Relaxed structures: InAs/AlSb on InP0.625Sb0.375(001)

Each layer is strained to the substrate's lattice, and an alloy is one quasirandom cell.

Bulk InAs, strained in its (001) plane (InAs), relaxed in r2SCAN+rVV10:
{"group": "I-4m2", "cell": {"a": 4.332, "c": 6.042}, "sites": [["As", "2d", 0, 0.5, 0.75], ["In", "2a", 0, 0, 0]]}

A superlattice of the two layers (6 Al, 6 As, 6 In and 6 Sb atoms), relaxed in r2SCAN:
24
Lattice="4.3317 0 0 0 4.3317 0 0 0 36.7181" pbc="T T T"
In 0 0 0.746
As 2.166 0 2.26
In 2.166 2.166 3.776
As 0 2.166 5.287
In 0 0 6.799
As 2.166 0 8.31
In 2.166 2.166 9.822
As 0 2.166 11.334
In 0 0 12.846
As 2.166 0 14.359
In 2.166 2.166 15.871
As 0 2.166 17.404
Al 0 0 18.695
Sb 2.166 0 20.237
Al 2.166 2.166 21.784
Sb 0 2.166 23.335
Al 0 0 24.885
Sb 2.166 0 26.435
Al 2.166 2.166 27.985
Sb 0 2.166 29.534
Al 0 0 31.084
Sb 2.166 0 32.634
Al 2.166 2.166 34.185
Sb 0 2.166 35.714
